Relaxed structures from a DFT study of the 180° domain wall on (10-10) in wurtzite Al0.667Zn0.167Ti0.167N

They can include metastable forms and reference structures, such as a clean host or a free molecule. Learned potentials proposed many of the starting structures, and made any amorphous part.

The alloy with the wall at one place (Al72N108Ti18Zn18), relaxed in r2SCAN+rVV10:
216
Lattice="10.0188 0 0 0 9.5018 0 0.0024 1.5522 24.7588" pbc="T T T"
N 7.595 8.697 0.845
N 2.725 2.35 0.938
Al 9.73 2.347 0.939
Al 4.649 2.367 0.942
Al 9.684 5.487 0.931
N 2.724 8.594 0.938
N 7.766 2.334 0.956
N 7.773 5.367 0.951
N 2.801 5.462 1.011
Al 4.676 5.492 1
Al 4.665 8.589 0.978
Zn 9.791 8.568 0.955
Ti 2.176 0.728 1.826
N 5.189 0.743 1.807
Ti 7.177 0.69 1.784
N 0.314 0.811 1.775
N 0.26 3.911 1.796
Al 2.159 3.933 1.836
Al 7.128 3.886 1.847
N 5.255 3.882 1.867
N 0.287 6.932 1.921
Al 2.17 6.993 1.873
Zn 7.151 7.039 1.903
N 5.137 7.063 1.9
N 2.732 3.937 3.609
N 7.768 3.965 3.614
Al 9.716 3.983 3.599
N 2.811 0.603 3.664
N 7.555 0.596 3.673
Zn 9.764 0.568 3.654
Ti 4.754 0.732 3.728
Al 4.619 3.891 3.678
N 2.745 7.018 3.705
Al 4.621 6.968 3.675
Al 9.695 6.997 3.706
N 7.814 7.003 3.799
N 9.817 2.36 4.52
Zn 2.105 2.329 4.624
N 5.18 2.323 4.596
Ti 7.828 2.293 4.574
N 0.258 5.435 4.614
Al 2.162 5.431 4.601
N 5.261 5.438 4.592
Al 7.156 5.461 4.606
N 5.27 8.53 4.611
Al 7.188 8.514 4.601
Al 2.161 8.555 4.602
N 0.295 8.495 4.662
N 2.801 5.343 6.348
Al 4.617 2.331 6.419
Al 4.65 5.395 6.407
N 7.749 5.396 6.413
Al 9.683 5.43 6.425
Al 9.712 8.55 6.429
N 7.735 8.574 6.419
N 2.821 8.703 6.361
N 2.736 2.26 6.519
N 7.647 2.306 6.48
Zn 9.795 2.298 6.544
Ti 4.674 8.567 6.462
N 5.306 0.713 7.238
Al 2.127 0.689 7.321
Ti 7.219 0.695 7.328
Al 2.161 3.876 7.318
N 5.261 3.857 7.335
Al 7.224 6.953 7.322
N 0.239 0.552 7.368
Al 7.14 3.894 7.365
N 0.287 3.98 7.399
N 0.086 7.001 7.351
Zn 2.133 6.956 7.355
N 5.307 6.953 7.361
N 2.623 0.641 9.148
N 2.814 3.797 9.092
N 7.763 3.844 9.149
Zn 4.636 0.703 9.202
N 7.806 0.724 9.191
Al 9.773 0.666 9.161
Al 4.691 3.855 9.155
Al 9.685 3.898 9.152
Al 4.654 6.957 9.187
N 7.754 6.995 9.159
Al 9.714 6.981 9.167
N 2.834 7.114 9.19
N 0.28 2.282 9.95
Ti 2.193 2.292 10.046
Al 2.152 8.558 10.049
N 5.292 2.34 10.08
Al 7.158 2.323 10.098
N 0.103 5.44 10.107
N 5.3 5.417 10.054
Al 7.183 5.386 10.059
Zn 2.154 5.463 10.097
N 5.36 8.501 10.129
N 0.211 8.578 10.11
Ti 7.228 8.589 10.079
N 2.84 2.208 11.88
N 7.67 2.243 11.884
Al 4.753 2.299 11.877
Zn 9.693 2.293 11.911
Al 4.671 5.371 11.868
N 7.76 5.407 11.884
Al 9.722 5.402 11.917
N 2.773 8.582 11.886
Al 4.681 8.599 11.895
Al 9.758 8.575 11.932
N 2.85 5.509 11.957
N 7.811 8.628 11.954
N 5.33 3.845 12.709
Al 7.192 3.8 12.824
Zn 2.135 3.91 12.844
N 0.241 7.009 12.836
Al 2.176 6.975 12.784
N 5.317 7.024 12.77
Ti 7.215 6.965 12.8
Ti 2.217 10.192 12.842
N 5.253 10.167 12.794
Al 7.15 10.241 12.79
N 0.145 3.926 12.892
N 0.313 10.071 12.904
Zn 4.674 3.829 14.612
N 7.803 6.912 14.633
N 2.804 7.011 14.557
Al 4.688 6.988 14.591
Al 4.716 10.223 14.622
N 7.77 10.24 14.598
N 7.775 3.828 14.651
Al 9.695 3.839 14.662
Al 9.746 6.981 14.669
Al 9.696 10.195 14.677
N 2.829 10.268 14.66
N 2.672 3.805 14.81
N 5.366 8.587 15.412
Al 7.16 2.302 15.521
N 0.304 5.435 15.548
N 5.246 5.517 15.461
Ti 7.364 8.594 15.513
N 0.23 2.233 15.562
Al 2.166 2.246 15.602
N 5.303 2.154 15.601
Al 7.094 5.346 15.551
Ti 2.315 5.419 15.581
Zn 2.239 8.6 15.551
N 9.935 8.593 15.621
Al 5.307 2.292 17.447
Al 0.304 5.403 17.446
N 7.392 5.361 17.351
Al 0.373 8.602 17.439
Ti 5.175 8.608 17.413
N 7.176 8.669 17.421
Al 0.333 2.291 17.454
N 2.242 2.253 17.493
N 7.291 2.277 17.46
N 2.26 5.418 17.543
Zn 5.308 5.418 17.469
N 2.272 8.642 17.55
N 9.743 3.833 18.239
Al 7.889 3.905 18.297
N 9.92 7.024 18.308
N 4.651 7.126 18.3
Ti 7.824 10.207 18.337
N 4.735 3.746 18.388
Al 2.87 3.823 18.384
Zn 7.852 6.938 18.36
Al 2.776 7.027 18.394
Al 2.809 10.225 18.387
N 4.743 10.238 18.397
N 9.758 10.187 18.363
Zn 0.39 3.862 20.139
N 7.256 3.906 20.138
N 2.368 3.833 20.188
Al 5.286 3.887 20.165
Ti 0.263 7.019 20.183
N 2.217 7.036 20.23
Zn 5.391 7.019 20.199
Al 0.369 10.228 20.205
N 2.253 10.23 20.199
Al 5.276 10.223 20.218
N 7.223 10.191 20.188
N 7.403 7.063 20.28
N 4.704 5.389 21.035
N 9.688 2.209 21.143
Al 2.871 2.304 21.105
N 4.809 2.284 21.133
Ti 7.814 2.331 21.096
Al 2.857 5.409 21.101
Al 7.854 5.473 21.074
N 9.742 5.486 21.141
Al 2.811 8.633 21.106
Al 7.886 8.615 21.079
N 4.691 8.715 21.126
N 9.783 8.681 21.091
Al 0.364 2.291 22.945
N 2.255 2.287 22.92
N 2.193 5.358 22.866
Zn 5.316 5.434 22.89
N 7.406 5.384 22.903
Al 0.318 5.452 22.938
Al 0.345 8.644 22.938
N 2.23 8.706 22.877
Ti 5.328 8.668 22.938
N 7.282 8.747 22.857
Al 5.325 2.327 22.958
N 7.244 2.321 22.953
N 9.774 10.219 23.71
Al 2.847 3.88 23.764
Al 7.889 3.866 23.817
N 9.785 3.856 23.812
Zn 2.644 7.014 23.818
Ti 7.601 7.007 23.838
N 9.733 7.072 23.784
Al 2.795 10.21 23.792
Al 7.921 10.252 23.784
N 4.74 3.801 23.872
N 4.747 10.257 23.853
N 5.253 7.136 23.973
